Relaxed structures from a DFT study of a CuInP2S6-type monolayer of CuInP2S6; at -1% biaxial strain

They can include metastable forms, forms that only their symmetry keeps from distorting, and reference structures, such as a clean host or a free molecule. Many lattices were held, and may come from another functional.

A free-standing sheet (1 Cu, 1 In, 2 P and 6 S atoms), relaxed in r2SCAN+rVV10:
10
Lattice="5.2184 -3.0129 0 5.2184 3.0129 0 0 0 18" pbc="T T F"
S 5.11 -1.072 7.318
S 1.734 -0.877 7.317
S 3.592 1.949 7.317
P 0 0 7.842
In 6.958 0 8.751
P 0 0 10.074
Cu 3.479 0 10.366
S 6.823 -1.906 10.69
S 8.676 0.836 10.69
S 5.376 1.069 10.69

A free-standing sheet (1 Cu, 1 In, 2 P and 6 S atoms), relaxed in r2SCAN+rVV10:
10
Lattice="5.2184 -3.0129 0 5.2184 3.0129 0 0 0 18" pbc="T T F"
S 5.129 -1.172 7.245
S 6.838 1.974 7.312
S 3.485 1.838 7.482
P 5.166 2.935 7.887
Cu 4.037 0 9
In 6.91 0 9
P 5.166 -2.935 10.113
S 3.485 -1.838 10.518
S 6.838 -1.974 10.688
S 5.129 1.172 10.755

A free-standing sheet (1 Cu, 1 In, 2 P and 6 S atoms), relaxed in r2SCAN+rVV10:
10
Lattice="5.2184 -3.0129 0 5.2184 3.0129 0 0 0 18" pbc="T T F"
S 5.154 -1.052 7.372
S 1.73 -0.924 7.371
S 3.553 1.977 7.371
P 0 0 7.89
Cu 3.478 0 9
In 6.958 0 9
P 0 0 10.11
S 3.553 -1.977 10.629
S 1.73 0.924 10.629
S 5.154 1.052 10.628

A free-standing sheet (1 Cu, 1 In, 2 P and 6 S atoms), relaxed in r2SCAN+rVV10 while held at one point of the path of reversal:
10
Lattice="5.2184 -3.0129 0 5.2184 3.0129 0 0 0 18" pbc="T T F"
S 5.129 -1.172 7.26
S 6.838 1.973 7.327
S 3.486 1.836 7.498
P 5.166 2.934 7.903
Cu 4.043 -0.001 9.015
In 6.911 -0.001 9.015
P 5.165 -2.934 10.13
S 3.484 -1.836 10.532
S 6.836 -1.972 10.706
S 5.128 1.173 10.773

A free-standing sheet (1 Cu, 1 In, 2 P and 6 S atoms), relaxed in r2SCAN:
10
Lattice="5.2422 -3.0266 0 5.2422 3.0266 0 0 0 18" pbc="T T F"
S 5.181 -1.065 7.373
S 1.73 -0.928 7.373
S 3.573 1.993 7.373
P 0 0 7.89
Cu 3.495 0 9
In 6.99 0 9
P 0 0 10.11
S 3.573 -1.993 10.627
S 1.73 0.928 10.627
S 5.181 1.065 10.627

A free-standing sheet (1 Cu, 1 In, 2 P and 6 S atoms), relaxed in r2SCAN:
10
Lattice="5.2422 -3.0266 0 5.2422 3.0266 0 0 0 18" pbc="T T F"
S 5.149 -1.086 7.315
S 1.726 -0.89 7.314
S 3.608 1.977 7.315
P 0 0 7.843
In 6.989 0 8.754
P 0 0 10.077
Cu 3.495 0 10.392
S 6.852 -1.922 10.693
S 8.723 0.841 10.693
S 5.395 1.08 10.693

A free-standing sheet (1 Cu, 1 In, 2 P and 6 S atoms), relaxed in r2SCAN:
10
Lattice="5.2422 -3.0266 0 5.2422 3.0266 0 0 0 18" pbc="T T F"
S 5.152 -1.191 7.24
S 6.85 1.975 7.306
S 3.502 1.844 7.491
P 5.185 2.944 7.886
Cu 4.097 0 9
In 6.946 0 9
P 5.185 -2.944 10.114
S 3.502 -1.844 10.509
S 6.85 -1.975 10.694
S 5.152 1.191 10.76

A free-standing sheet (1 Cu, 1 In, 2 P and 6 S atoms), relaxed in r2SCAN:
10
Lattice="5.2422 -3.0266 0 5.2422 3.0266 0 0 0 18" pbc="T T F"
S 5.225 -1.093 7.335
S 1.754 -0.956 7.372
S 3.598 1.969 7.396
P 0.021 -0.01 7.89
Cu 3.278 0 9
In 6.976 0 9
P 0.021 0.01 10.11
S 3.598 -1.969 10.604
S 1.754 0.956 10.628
S 5.225 1.093 10.665

A free-standing sheet (1 Cu, 1 In, 2 P and 6 S atoms), relaxed in r2SCAN while held at one point of the path of reversal:
10
Lattice="5.2422 -3.0266 0 5.2422 3.0266 0 0 0 18" pbc="T T F"
S 5.152 -1.191 7.255
S 6.85 1.975 7.321
S 3.503 1.843 7.506
P 5.185 2.943 7.902
Cu 4.1 -0.003 9.015
In 6.947 -0.001 9.015
P 5.185 -2.943 10.13
S 3.501 -1.842 10.523
S 6.849 -1.974 10.712
S 5.151 1.192 10.777

A free-standing sheet (1 Cu, 1 In, 2 P and 6 S atoms), relaxed in PBEsol:
10
Lattice="5.1856 -2.9939 0 5.1856 2.9939 0 0 0 18" pbc="T T F"
S 5.037 -1.045 7.321
S 1.757 -0.847 7.317
S 3.57 1.896 7.318
P 5.184 -2.993 7.838
In 6.914 0 8.729
P 0.001 0 10.073
Cu 3.459 -0.002 10.376
S 6.793 -1.871 10.687
S 8.597 0.827 10.69
S 5.358 1.041 10.688

A free-standing sheet (1 Cu, 1 In, 2 P and 6 S atoms), relaxed in PBEsol:
10
Lattice="5.1856 -2.9939 0 5.1856 2.9939 0 0 0 18" pbc="T T F"
S 5.077 -1.166 7.227
S 6.808 1.951 7.3
S 3.447 1.768 7.508
P 5.126 2.901 7.885
Cu 4.07 0 9
In 6.869 0 9
P 5.126 -2.901 10.115
S 3.447 -1.768 10.492
S 6.808 -1.951 10.7
S 5.077 1.166 10.773

A free-standing sheet (1 Cu, 1 In, 2 P and 6 S atoms), relaxed in PBEsol:
10
Lattice="5.1856 -2.9939 0 5.1856 2.9939 0 0 0 18" pbc="T T F"
S 5.095 -1.023 7.378
S 1.753 -0.907 7.379
S 3.524 1.929 7.379
P 0 0 7.889
Cu 3.458 0 9
In 6.914 0 9
P 0 0 10.111
S 3.524 -1.929 10.621
S 1.753 0.907 10.621
S 5.095 1.023 10.622

A free-standing sheet (1 Cu, 1 In, 2 P and 6 S atoms), relaxed in PBEsol while held at one point of the path of reversal:
10
Lattice="5.1856 -2.9939 0 5.1856 2.9939 0 0 0 18" pbc="T T F"
S 5.077 -1.166 7.243
S 6.807 1.95 7.314
S 3.448 1.768 7.524
P 5.126 2.901 7.901
Cu 4.073 -0.001 9.016
In 6.871 -0.001 9.015
P 5.126 -2.901 10.131
S 3.447 -1.767 10.506
S 6.806 -1.95 10.718
S 5.076 1.167 10.79

A free-standing sheet (1 Cu, 1 In, 2 P and 6 S atoms), relaxed in LDA:
10
Lattice="5.1318 -2.9628 0 5.1318 2.9628 0 0 0 18" pbc="T T F"
S 4.958 -1.02 7.336
S 1.766 -0.822 7.332
S 3.535 1.845 7.333
P 5.131 -2.962 7.842
In 6.842 0 8.715
P 0.001 0 10.066
Cu 3.423 -0.001 10.378
S 6.729 -1.838 10.672
S 8.493 0.818 10.675
S 5.31 1.018 10.673

A free-standing sheet (1 Cu, 1 In, 2 P and 6 S atoms), relaxed in LDA:
10
Lattice="5.1318 -2.9628 0 5.1318 2.9628 0 0 0 18" pbc="T T F"
S 5.015 -1.142 7.237
S 6.757 1.934 7.312
S 3.405 1.733 7.52
P 5.073 2.87 7.889
Cu 4.021 0 9
In 6.795 0 9
P 5.073 -2.87 10.111
S 3.405 -1.733 10.48
S 6.757 -1.934 10.688
S 5.015 1.142 10.763

A free-standing sheet (1 Cu, 1 In, 2 P and 6 S atoms), relaxed in LDA:
10
Lattice="5.1318 -2.9628 0 5.1318 2.9628 0 0 0 18" pbc="T T F"
S 5.03 -0.998 7.391
S 1.752 -0.895 7.392
S 3.481 1.893 7.391
P 0 0 7.892
Cu 3.422 0 9
In 6.842 0 9
P 0 0 10.108
S 3.481 -1.893 10.609
S 1.752 0.895 10.608
S 5.03 0.998 10.609

A free-standing sheet (1 Cu, 1 In, 2 P and 6 S atoms), relaxed in LDA while held at one point of the path of reversal:
10
Lattice="5.1318 -2.9628 0 5.1318 2.9628 0 0 0 18" pbc="T T F"
S 5.029 -0.996 7.393
S 1.751 -0.893 7.392
S 3.479 1.895 7.39
P 5.13 -2.962 7.893
Cu 3.431 -0.005 9.001
In 6.843 0.001 9.001
P -0.001 0 10.108
S 3.48 -1.893 10.611
S 1.752 0.894 10.609
S 5.029 0.997 10.607
